Relaxed surfaces of CsPt6Te2 (Fmmm)

Miller indices refer to the conventional cell with roughly a = 5.5 Å, b = 6.7 Å, c = 22.1 Å. A slab's termination, or an adsorbate's site, needn't be the most stable one. Unless it was free, the lattice is the bulk crystal's, which may come from another functional.

A (001) slab (2 Cs, 12 Pt and 4 Te atoms), relaxed in r2SCAN+rVV10:
18
Lattice="5.5377 0 0 0 6.6661 0 0 0 27.4167" pbc="T T F"
Cs 0 0 8.524
Te 0 3.333 10.422
Te 2.769 0 10.581
Pt 1.376 1.711 11.983
Pt 4.162 1.711 11.983
Pt 1.376 4.955 11.983
Pt 4.162 4.955 11.983
Pt 0 0 13.679
Pt 2.769 0 13.675
Pt 0 3.333 13.738
Pt 2.769 3.333 13.741
Pt 1.376 1.622 15.434
Pt 4.162 1.622 15.434
Pt 1.376 5.044 15.434
Pt 4.162 5.044 15.434
Te 2.769 3.333 16.836
Te 0 0 16.994
Cs 0 3.333 18.893

A (111) slab (3 Cs, 18 Pt and 6 Te atoms), relaxed in r2SCAN+rVV10 with the first 9 atoms held:
27
Lattice="4.3331 0 0 -1.7693 11.2403 0 0 0 28.0488" pbc="T T F"
Te 0.975 1.066 12.372
Pt 3.141 2.514 12.652
Pt 0.975 4.207 12.979
Pt 3.141 5.902 13.306
Cs 0.975 9.626 14.024
Pt 0.578 2.11 14.743
Pt 2.744 3.804 15.07
Pt 0.578 5.498 15.397
Te 2.744 6.946 15.676
Te 1.814 2.253 8.097
Pt -0.365 3.656 8.39
Cs 1.615 9.361 8.538
Pt 1.803 5.09 8.876
Pt -0.391 6.526 9.155
Pt 1.376 2.915 10.593
Pt 3.541 4.575 10.975
Pt 1.395 6.342 11.261
Te -0.778 7.794 11.413
Te 0.164 0.218 16.635
Pt 2.324 1.67 16.788
Pt 0.178 3.437 17.074
Pt 2.343 5.096 17.456
Pt -0.223 1.485 18.894
Pt 1.916 2.922 19.173
Cs 0.335 9.891 19.511
Pt -0.25 4.356 19.659
Te 1.905 5.759 19.952

A (012) slab (4 Cs, 24 Pt and 8 Te atoms), relaxed in r2SCAN+rVV10 with the first 16 atoms held:
36
Lattice="5.5377 0 0 -2.7689 12.8936 0 0 0 27.3365" pbc="T T F"
Pt 1.384 3.615 11.707
Pt 4.153 3.615 11.707
Pt 0 1.277 12.242
Pt 2.769 1.277 12.242
Cs 0 7.724 12.242
Pt -1.384 11.833 12.776
Pt 1.384 11.833 12.776
Te 2.769 9.709 13.44
Te 0 4.016 13.896
Pt 1.384 1.892 14.56
Pt 4.153 1.892 14.56
Cs 2.769 6.001 15.095
Pt 0 12.448 15.095
Pt 2.769 12.447 15.095
Pt -1.384 10.109 15.629
Pt 1.384 10.109 15.629
Te 0 6.977 8.157
Cs 2.769 9.899 8.315
Pt 1.383 4.916 8.914
Pt 4.155 4.916 8.914
Pt 0 2.651 9.449
Pt 2.769 2.694 9.455
Pt 1.348 0.471 9.985
Pt 4.19 0.471 9.985
Te 0 11.237 10.581
Te 2.769 5.651 10.942
Te 0 8.074 16.394
Te 2.769 2.487 16.755
Pt 1.348 0.36 17.352
Pt 4.19 0.36 17.352
Pt 0 11.031 17.882
Pt 2.769 11.074 17.888
Pt -1.386 8.809 18.423
Pt 1.386 8.809 18.423
Cs 0 3.826 19.021
Te 2.769 6.748 19.18

A (102) slab (5 Cs, 30 Pt and 10 Te atoms), relaxed in r2SCAN+rVV10 with the first 16 atoms held:
45
Lattice="6.6661 0 0 3.333 12.3481 0 0 0 28.178" pbc="T T F"
Pt 3.333 1.207 12.1
Pt 6.666 1.207 12.1
Cs 3.333 7.381 12.1
Pt 5 11.392 12.564
Pt 8.333 11.392 12.564
Te 6.666 9.453 13.14
Te 3.333 4.067 13.535
Pt 1.667 2.128 14.111
Pt 5 2.128 14.111
Cs 6.666 6.139 14.575
Pt 3.333 12.314 14.575
Pt 6.666 12.313 14.575
Pt 5 10.151 15.038
Pt 8.333 10.151 15.038
Te 3.333 8.212 15.614
Te 6.666 2.825 16.01
Te 3.333 0.585 8.13
Te 3.333 6.145 8.296
Cs 6.666 8.994 9.064
Pt 1.559 4.526 9.203
Pt 5.107 4.526 9.203
Pt 3.333 2.615 9.649
Pt 6.666 2.456 9.727
Pt 1.677 0.375 10.083
Pt 4.989 0.375 10.083
Te 3.333 10.777 10.561
Te 6.666 5.404 11.032
Pt 1.63 3.423 11.707
Pt 5.036 3.423 11.707
Pt 1.674 0.871 16.599
Pt 4.992 0.871 16.599
Pt 6.666 11.013 16.87
Pt 3.333 11.122 17.003
Pt 5.169 8.757 17.331
Pt 8.164 8.757 17.331
Cs 3.333 5.028 17.593
Te 3.333 1.422 18.56
Pt 5.244 11.599 19.022
Pt 8.088 11.599 19.022
Pt 3.333 9.939 19.327
Pt 6.666 9.382 19.454
Pt 4.632 7.651 19.622
Pt 8.701 7.651 19.622
Te 6.666 6.263 20.217
Cs 6.666 1.846 20.391

A (112) slab (6 Cs, 36 Pt and 12 Te atoms), relaxed in r2SCAN+rVV10 with the first 20 atoms held:
54
Lattice="4.3331 0 0 1.5889 23.6603 0 0 0 28.6191" pbc="T T F"
Te 3.539 10.926 12.164
Te 1.769 17.663 12.481
Pt 0.578 0.471 12.695
Pt 1.372 12.301 12.695
Pt 2.744 2.081 13.316
Cs 0.975 7.996 13.316
Pt 3.539 13.911 13.316
Pt 0.578 3.69 13.937
Pt 1.372 15.52 13.937
Te 1.769 21.989 14.151
Te 2.744 5.066 14.468
Pt 3.141 11.535 14.682
Pt 3.936 23.365 14.682
Pt 0.18 1.314 15.303
Pt 0.975 13.144 15.303
Cs 3.539 19.059 15.303
Pt 2.347 2.923 15.924
Pt 3.141 14.753 15.924
Te 2.744 9.392 16.138
Te 5.308 16.129 16.455
Te 4.186 13.011 8.038
Pt 2.027 14.269 8.65
Pt 1.285 2.169 8.991
Cs 1.678 9.999 9.143
Pt 3.468 3.579 9.451
Pt 4.206 15.526 9.455
Cs 4.152 19.603 9.68
Pt 1.302 5.079 9.77
Pt 2.026 16.874 10.019
Te 3.478 6.463 10.188
Te 2.648 23.488 10.163
Pt 3.211 1.198 10.71
Pt 3.917 13.027 10.685
Pt 1.743 14.595 11.395
Pt 0.968 2.886 11.456
Pt 3.138 4.526 11.999
Pt 3.935 16.305 12
Pt 4.912 10.75 16.619
Pt 5.709 22.528 16.62
Pt 1.957 0.509 17.163
Pt 2.771 12.46 17.225
Pt 4.047 2.196 17.909
Pt 4.93 14.028 17.934
Te 5.369 20.592 18.431
Te 1.866 3.567 18.456
Pt 2.487 10.181 18.601
Pt 3.212 21.976 18.849
Cs 4.694 7.452 18.939
Pt 4.64 11.529 19.164
Pt 5.378 23.476 19.168
Cs 2.835 17.056 19.476
Pt 1.64 1.225 19.628
Pt 2.486 12.786 19.969
Te 4.66 14.044 20.581

A (013) slab (10 Cs, 60 Pt and 20 Te atoms), relaxed in r2SCAN+rVV10 with the first 24 atoms held:
90
Lattice="5.5377 0 0 0 29.7853 0 0 0 28.7303" pbc="T T F"
Te 0 14.373 12.217
Te 0 29.266 12.217
Cs 0 10.417 13.13
Cs 0 25.31 13.13
Te 0 6.461 14.043
Te 0 21.353 14.043
Pt 1.384 4.249 14.288
Pt 4.153 4.249 14.288
Pt 1.384 19.142 14.288
Pt 4.153 19.142 14.288
Pt 0 1.852 14.365
Pt 2.769 1.852 14.365
Pt 1.384 14.347 14.442
Pt 4.153 14.347 14.442
Pt 0 16.744 14.365
Pt 2.769 16.744 14.365
Pt 1.384 29.24 14.442
Pt 4.153 29.24 14.442
Te 2.769 12.135 14.687
Te 2.769 27.028 14.687
Cs 2.769 8.179 15.6
Cs 2.769 23.072 15.6
Te 2.769 4.223 16.514
Te 2.769 19.116 16.514
Cs 0 5.207 6.469
Te 0 10.229 8.801
Te 0 25.198 8.847
Pt 1.385 8.093 9.297
Pt 4.152 8.093 9.297
Pt 1.385 23.062 9.317
Pt 4.153 23.062 9.317
Pt 0 5.799 9.537
Pt 2.769 5.82 9.493
Pt 0 20.757 9.456
Pt 2.769 20.793 9.501
Pt 1.345 3.536 9.572
Pt 4.193 3.536 9.572
Pt 1.347 18.518 9.615
Pt 4.191 18.518 9.615
Te 2.769 1.369 9.666
Te 2.769 16.33 9.667
Cs 2.769 12.532 10.017
Cs 2.769 27.401 10.15
Te 2.769 8.643 11.414
Te 2.769 23.516 11.442
Pt 1.388 1.688 11.945
Pt 4.15 1.688 11.945
Pt 2.769 4.046 11.934
Pt 0 4.117 11.917
Pt 1.379 6.509 11.875
Pt 4.159 6.509 11.875
Pt 1.39 16.567 11.942
Pt 4.147 16.567 11.942
Pt 0 18.995 11.938
Pt 1.372 21.384 11.857
Pt 4.166 21.384 11.857
Pt 2.769 18.928 11.951
Pt 1.381 2.016 16.785
Pt 4.157 2.016 16.785
Pt 2.769 14.494 16.792
Pt 0 14.561 16.779
Pt 1.379 16.922 16.788
Pt 4.159 16.922 16.788
Pt 0 29.443 16.796
Pt 2.769 29.371 16.813
Pt 1.397 12.105 16.873
Pt 4.14 12.105 16.873
Pt 1.39 26.98 16.855
Pt 4.148 26.98 16.855
Te 0 9.973 17.288
Te 0 24.845 17.316
Cs 0 6.088 18.58
Cs 0 20.956 18.713
Te 0 2.335 19.064
Pt 1.422 14.97 19.115
Pt 4.116 14.97 19.115
Te 0 17.159 19.063
Pt 1.424 0.167 19.158
Pt 4.113 0.167 19.158
Pt 0 12.696 19.229
Pt 0 27.669 19.238
Pt 2.769 27.69 19.193
Pt 2.769 12.731 19.274
Pt 1.384 10.427 19.413
Pt 4.154 10.427 19.413
Pt 1.384 25.396 19.434
Pt 4.154 25.396 19.434
Te 2.769 8.291 19.883
Te 2.769 23.26 19.929
Cs 2.769 28.281 22.262

A (013) slab (5 Cs, 30 Pt and 10 Te atoms), relaxed in r2SCAN+rVV10 with the first 15 atoms held:
45
Lattice="5.5377 0 0 0 14.8926 0 0 0 27.8169" pbc="T T F"
Pt 0 4.09 11.895
Pt 2.769 4.089 11.895
Pt 1.384 1.692 11.972
Pt 4.153 1.692 11.972
Te 0 14.373 12.217
Cs 0 10.417 13.13
Te 0 6.461 14.043
Pt 1.384 4.249 14.288
Pt 4.153 4.249 14.288
Pt 0 1.852 14.365
Pt 2.769 1.852 14.365
Pt 1.384 14.347 14.442
Pt 4.153 14.347 14.442
Te 2.769 12.135 14.687
Cs 2.769 8.179 15.6
Cs 0 5.111 6.492
Te 0 10.232 8.787
Pt 1.385 8.092 9.285
Pt 4.153 8.092 9.285
Pt 0 5.796 9.525
Pt 2.769 5.819 9.473
Pt 1.346 3.529 9.552
Pt 4.192 3.529 9.552
Te 2.769 1.361 9.693
Cs 2.769 12.474 10.137
Te 2.769 8.637 11.406
Pt 1.373 6.51 11.867
Pt 4.165 6.51 11.867
Te 2.769 4.329 16.535
Pt 1.383 2.127 16.782
Pt 4.155 2.127 16.782
Pt 2.769 14.571 16.782
Pt 0 14.665 16.771
Pt 1.392 12.189 16.865
Pt 4.146 12.189 16.865
Te 0 10.049 17.293
Cs 0 6.152 18.862
Pt 1.425 0.199 19.102
Pt 4.113 0.199 19.102
Te 0 2.378 19.054
Pt 0 12.816 19.205
Pt 2.769 12.851 19.251
Pt 1.382 10.548 19.408
Pt 4.156 10.548 19.408
Te 2.769 8.428 19.918

A (331) slab (8 Cs, 48 Pt and 16 Te atoms), relaxed in r2SCAN+rVV10 with the first 27 atoms held:
72
Lattice="4.3331 0 0 -1.7693 33.1785 0 0 0 28.8349" pbc="T T F"
Te 3.539 13.054 12.441
Pt 1.372 14.526 12.536
Pt -0.794 16.247 12.646
Pt 1.372 17.969 12.757
Cs -0.794 21.754 13.001
Pt 1.372 25.54 13.244
Pt -0.794 27.262 13.355
Pt 1.372 28.983 13.465
Te -0.794 30.455 13.56
Te 0.975 1.904 13.858
Pt 3.141 3.375 13.952
Pt 0.975 5.097 14.063
Pt 3.141 6.818 14.174
Cs 0.975 10.604 14.417
Pt 3.141 14.389 14.661
Pt 0.975 16.111 14.772
Pt 3.141 17.832 14.882
Te 0.975 19.304 14.977
Te 0.975 23.931 15.275
Pt -1.192 25.403 15.369
Pt 0.975 27.124 15.48
Pt -1.192 28.846 15.591
Cs 0.975 32.632 15.834
Pt 0.578 3.239 16.078
Pt 2.744 4.96 16.189
Pt 0.578 6.682 16.299
Te 2.744 8.153 16.394
Cs -0.395 20.019 7.062
Te -0.348 13.878 7.87
Pt 1.825 15.277 8.06
Pt -0.337 16.676 8.573
Pt 1.815 18.132 8.682
Te 1.553 2.673 9.317
Pt 3.724 4.075 9.537
Cs 1.601 11.262 9.735
Pt 1.563 5.499 9.981
Pt 3.716 6.939 10.075
Pt -0.468 14.617 10.417
Pt 1.675 16.336 10.625
Te 1.616 19.727 10.689
Pt -0.534 18.233 10.758
Te 1.729 24.622 10.795
Pt -0.441 26.047 10.883
Cs 1.678 33.171 11.171
Pt 1.727 27.495 11.255
Pt -0.462 28.984 11.398
Pt 1.32 3.469 11.835
Pt 3.477 5.2 12.049
Te 3.451 8.551 12.054
Pt 1.298 7.076 12.15
Pt 0.557 14.205 16.744
Te 2.736 12.745 16.829
Pt 2.749 16.017 16.791
Pt 0.586 17.727 16.972
Pt 0.612 25.362 17.462
Pt 2.75 26.843 17.598
Pt 0.586 28.294 17.948
Te -1.582 29.706 18.04
Pt 2.43 3.027 18.112
Te 0.277 1.562 18.176
Pt 0.259 4.891 18.203
Pt 2.41 6.617 18.419
Cs 2.873 22.61 18.371
Pt 2.374 14.366 18.829
Pt 0.187 15.815 18.917
Cs 0.292 10.036 19.093
Pt 2.355 17.293 19.23
Te 0.176 18.725 19.361
Pt 0.053 3.182 20.156
Pt 2.21 4.616 20.279
Pt 0.05 6.03 20.728
Te 2.221 7.421 20.944

A (211) slab (9 Cs, 54 Pt and 18 Te atoms), relaxed in r2SCAN+rVV10 with the first 29 atoms held:
81
Lattice="11.529 0 0 -3.8543 13.9125 0 0 0 28.5467" pbc="T T F"
Pt 3.355 6.215 12.368
Pt 1.429 13.172 12.368
Te 8.346 0.108 12.737
Pt 2.186 3.743 12.805
Pt 0.259 10.7 12.805
Cs 8.638 7.679 13.003
Pt 5.489 4.658 13.202
Pt 3.562 11.615 13.202
Te 1.256 1.338 13.27
Pt 4.319 2.186 13.638
Pt 2.392 9.143 13.638
Te 5.455 9.991 14.007
Pt 1.222 6.67 14.075
Pt -0.705 13.627 14.075
Cs 9.602 3.65 14.273
Pt 6.452 0.629 14.472
Pt 4.525 7.585 14.472
Te -1.635 11.221 14.54
Pt 3.356 5.113 14.908
Pt 1.428 12.07 14.908
Pt 2.186 2.641 15.345
Te 6.419 5.962 15.277
Pt 0.259 9.598 15.345
Cs 6.711 13.533 15.543
Pt 5.489 3.556 15.742
Pt 3.562 10.513 15.742
Te -0.671 7.192 15.81
Pt 4.319 1.084 16.178
Pt 2.392 8.04 16.178
Cs 2.939 11.799 7.359
Te 2.253 4.032 7.902
Cs -0.853 6.332 8.477
Pt 3.76 2.168 8.751
Pt 4.411 4.926 9.041
Te 5.633 8.254 9.088
Pt 1.423 9.092 9.13
Te -0.894 13.662 9.161
Pt 6.182 2.989 9.581
Pt 3.325 7.404 9.785
Pt 5.474 0.414 9.901
Pt 0.684 11.783 10.045
Pt 4.879 10.479 10.095
Pt 2.083 5.008 10.316
Te -0.633 9.555 10.611
Pt 3.543 12.674 10.707
Pt 5.724 6.337 10.912
Pt 4.225 3.335 11.249
Pt 2.501 10.204 11.232
Cs 7.719 12.103 11.163
Te 7.401 4.346 11.355
Pt 3.197 0.82 11.546
Pt 1.181 7.767 11.55
Pt 6.527 1.797 12.012
Te 0.205 5.362 12.004
Pt 4.649 8.598 11.97
Te 7.47 1.937 16.542
Pt 1.148 5.503 16.534
Pt -0.829 12.615 16.577
Pt 4.478 6.48 17
Pt 2.64 13.445 16.997
Te 0.274 2.954 17.192
Pt 3.45 3.964 17.298
Pt 1.319 11.009 17.315
Cs 7.631 9.11 17.384
Pt 1.951 0.963 17.635
Pt 0.278 8.538 17.84
Te 4.454 11.657 17.935
Pt 5.592 2.292 18.231
Pt 3.136 9.429 18.502
Pt -1.059 10.733 18.452
Pt 2.201 6.885 18.646
Pt 0.496 13.808 18.762
Pt 1.493 4.31 18.966
Te 4.714 7.55 19.386
Pt 2.397 12.121 19.417
Pt 3.264 2.373 19.506
Te -1.813 12.958 19.459
Pt 3.914 5.132 19.796
Cs 8.528 0.967 20.07
Te 5.422 3.268 20.645
Cs 0.881 9.414 21.187

A (110) slab (5 Cs, 30 Pt and 10 Te atoms), relaxed in r2SCAN+rVV10 with the first 9 atoms held:
45
Lattice="4.3331 0 0 0 22.0734 0 0 0 24.8993" pbc="T T F"
Cs 3.539 0 12.45
Pt 1.372 3.793 12.45
Pt 3.539 5.519 12.45
Pt 1.372 7.243 12.45
Te 3.539 8.718 12.45
Te 3.539 13.355 12.45
Pt 1.372 14.83 12.45
Pt 3.539 16.555 12.45
Pt 1.372 18.28 12.45
Cs 3.873 0 7.871
Te 4.2 8.261 7.903
Te 4.2 13.813 7.903
Pt 2.034 6.852 8.061
Pt 2.034 15.221 8.061
Pt 2.014 3.914 8.334
Pt 2.014 18.159 8.334
Pt 4.201 5.371 8.35
Pt 4.201 16.702 8.35
Cs 1.839 11.037 9.781
Te 1.689 2.206 10.236
Te 1.689 19.868 10.236
Pt 3.893 7.279 10.334
Pt 3.893 14.795 10.334
Pt 3.874 3.656 10.4
Pt 1.729 5.524 10.437
Pt 1.729 16.55 10.437
Pt 3.874 18.418 10.4
Pt 3.204 3.656 14.499
Pt 1.015 5.524 14.462
Pt 1.015 16.55 14.462
Pt 3.204 18.418 14.499
Pt 3.185 7.279 14.566
Pt 3.185 14.795 14.566
Te 1.055 2.206 14.664
Te 1.055 19.868 14.664
Cs 0.905 11.037 15.118
Pt 2.876 5.371 16.549
Pt 2.876 16.702 16.549
Pt 0.73 3.914 16.565
Pt 0.73 18.159 16.565
Pt 0.711 6.852 16.839
Pt 0.711 15.221 16.839
Cs 3.204 0 17.029
Te 2.877 8.261 16.996
Te 2.877 13.813 16.996

A (331) slab (8 Cs, 48 Pt and 16 Te atoms), relaxed in r2SCAN+rVV10 with the first 28 atoms held:
72
Lattice="4.3331 0 0 -1.7693 33.1785 0 0 0 27.418" pbc="T T F"
Cs 1.769 32.905 11.584
Pt 1.372 3.512 11.827
Pt 3.539 5.234 11.938
Pt 1.372 6.955 12.049
Te 3.539 8.427 12.143
Te 3.539 13.054 12.441
Pt 1.372 14.526 12.536
Pt -0.794 16.247 12.646
Pt 1.372 17.969 12.757
Cs -0.794 21.754 13.001
Pt 1.372 25.54 13.244
Pt -0.794 27.262 13.355
Pt 1.372 28.983 13.465
Te -0.794 30.455 13.56
Te 0.975 1.904 13.858
Pt 3.141 3.375 13.952
Pt 0.975 5.097 14.063
Pt 3.141 6.818 14.174
Cs 0.975 10.604 14.417
Pt 3.141 14.389 14.661
Pt 0.975 16.111 14.772
Pt 3.141 17.832 14.882
Te 0.975 19.304 14.977
Te 0.975 23.931 15.275
Pt -1.192 25.403 15.369
Pt 0.975 27.124 15.48
Pt -1.192 28.846 15.591
Cs 0.975 32.632 15.834
Te 0.002 13.673 8.044
Pt 2.157 15.106 8.176
Cs -0.399 22.005 8.447
Pt -0.01 16.582 8.496
Pt 2.133 18.039 8.588
Te -0.047 30.364 9.041
Cs 1.6 9.797 9.121
Pt 2.088 25.977 9.122
Pt 2.113 28.944 9.095
Pt -0.054 27.437 9.237
Te 1.76 2.6 9.392
Pt 3.923 3.999 9.543
Pt 1.756 5.493 9.839
Pt 3.895 7 9.958
Pt -0.407 14.649 10.444
Pt 1.76 16.352 10.622
Te 1.755 19.621 10.618
Pt -0.395 18.163 10.684
Te 1.748 24.131 10.901
Pt -0.401 25.569 11.159
Pt 1.762 27.404 11.347
Pt -0.415 29.165 11.358
Pt 0.595 3.194 16.059
Pt 2.752 4.954 16.071
Pt 0.581 6.789 16.258
Te 2.766 8.227 16.517
Pt 0.576 14.195 16.734
Te 2.758 12.737 16.8
Pt 2.753 16.006 16.796
Pt 0.587 17.709 16.973
Pt 0.619 25.358 17.46
Pt 2.758 26.865 17.579
Pt 0.59 28.359 17.875
Te -1.579 29.758 18.026
Pt 0.235 4.921 18.181
Pt 2.4 3.414 18.323
Pt 2.425 6.381 18.296
Cs 2.914 22.561 18.297
Te 0.227 1.995 18.377
Pt 2.38 14.32 18.83
Pt 0.19 15.776 18.922
Cs 0.579 10.354 18.971
Pt 2.356 17.252 19.242
Te 0.178 18.685 19.374

A (102) slab (5 Cs, 30 Pt and 10 Te atoms), relaxed in r2SCAN+rVV10 with the first 15 atoms held:
45
Lattice="6.6661 0 0 3.333 12.3481 0 0 0 28.3588" pbc="T T F"
Pt 1.667 0.286 12.168
Pt 5 0.286 12.168
Te 3.333 10.695 12.744
Te 6.666 5.309 13.14
Pt 1.667 3.37 13.716
Pt 5 3.37 13.716
Pt 3.333 1.207 14.18
Pt 6.666 1.207 14.179
Cs 3.333 7.381 14.179
Pt 5 11.392 14.643
Pt 8.333 11.392 14.643
Te 6.666 9.453 15.219
Te 3.333 4.067 15.614
Pt 1.667 2.128 16.19
Pt 5 2.128 16.19
Te 6.666 7.214 7.244
Cs 3.333 12.098 7.817
Pt 5.327 5.678 8.785
Pt 8.005 5.678 8.785
Pt 3.333 3.907 9.163
Pt 6.666 3.394 9.28
Pt 1.919 1.768 9.724
Pt 4.747 1.768 9.724
Te 6.666 11.956 10.227
Te 3.333 6.436 10.282
Cs 6.666 8.401 11.041
Pt 1.638 4.633 11.263
Pt 5.028 4.633 11.263
Pt 6.666 2.394 11.72
Pt 3.333 2.501 11.859
Pt 3.333 12.262 16.5
Pt 3.333 0.02 16.639
Pt 5.028 10.129 17.096
Pt 8.304 10.129 17.096
Cs 6.666 6.362 17.318
Te 6.666 2.807 18.131
Te 3.333 8.326 18.076
Pt 1.414 0.646 18.635
Pt 5.252 0.646 18.635
Pt 6.666 11.368 19.079
Pt 3.333 10.855 19.196
Pt 5.327 9.084 19.574
Pt 8.005 9.084 19.574
Cs 3.333 2.664 20.541
Te 6.666 7.548 21.115

A (102) slab (8 Cs, 48 Pt and 16 Te atoms), relaxed in r2SCAN+rVV10 with the first 16 atoms held:
72
Lattice="6.6661 0 0 3.333 12.3481 0 0 0 35.7833" pbc="T T F"
Pt 1.667 2.128 16.19
Pt 5 2.128 16.19
Cs 6.666 6.139 16.654
Pt 3.333 12.314 16.654
Pt 6.666 12.313 16.654
Pt 5 10.151 17.118
Pt 8.333 10.151 17.118
Te 3.333 8.212 17.694
Te 6.666 2.825 18.089
Pt 1.667 0.886 18.665
Pt 5 0.886 18.665
Cs 3.333 4.898 19.129
Pt 3.333 11.071 19.129
Pt 6.666 11.072 19.129
Pt 5 8.909 19.593
Pt 8.333 8.909 19.593
Cs 6.666 2.751 6.36
Te 6.666 6.737 6.862
Pt 5.316 5.628 8.729
Pt 8.016 5.628 8.729
Pt 3.333 3.879 9.244
Pt 6.666 3.456 9.456
Pt 1.896 1.779 9.794
Pt 4.77 1.779 9.794
Te 3.333 6.453 10.21
Te 6.666 11.991 10.193
Cs 6.666 8.394 10.747
Pt 1.664 4.717 11.325
Pt 5.002 4.717 11.325
Pt 6.666 2.398 11.814
Pt 3.333 2.579 11.946
Pt 1.744 0.306 12.197
Pt 4.922 0.306 12.197
Te 3.333 10.762 12.595
Te 6.666 5.443 13.149
Pt 1.573 3.434 13.799
Pt 5.093 3.434 13.799
Cs 3.333 7.392 13.962
Pt 6.666 1.17 14.185
Pt 3.333 1.218 14.257
Pt 4.961 11.361 14.629
Pt 8.371 11.361 14.629
Te 6.666 9.463 15.148
Te 3.333 4.113 15.626
Te 6.666 6.924 20.157
Te 3.333 1.574 20.635
Pt 4.961 12.024 21.154
Pt 8.371 12.024 21.154
Pt 6.666 9.819 21.527
Pt 3.333 9.867 21.598
Cs 6.666 3.645 21.821
Pt 4.906 7.603 21.984
Pt 8.426 7.603 21.984
Te 3.333 5.594 22.635
Te 6.666 0.275 23.188
Pt 5.077 10.731 23.586
Pt 8.255 10.731 23.586
Pt 6.666 8.457 23.838
Pt 3.333 8.639 23.969
Pt 4.997 6.32 24.458
Pt 8.335 6.32 24.458
Cs 3.333 2.643 25.036
Te 6.666 4.584 25.573
Te 6.666 11.394 25.59
Pt 5.229 9.257 25.99
Pt 8.103 9.257 25.99
Pt 3.333 7.581 26.327
Pt 6.666 7.158 26.539
Pt 1.983 5.408 27.055
Pt 4.683 5.408 27.055
Te 3.333 4.3 28.921
Cs 3.333 8.285 29.423
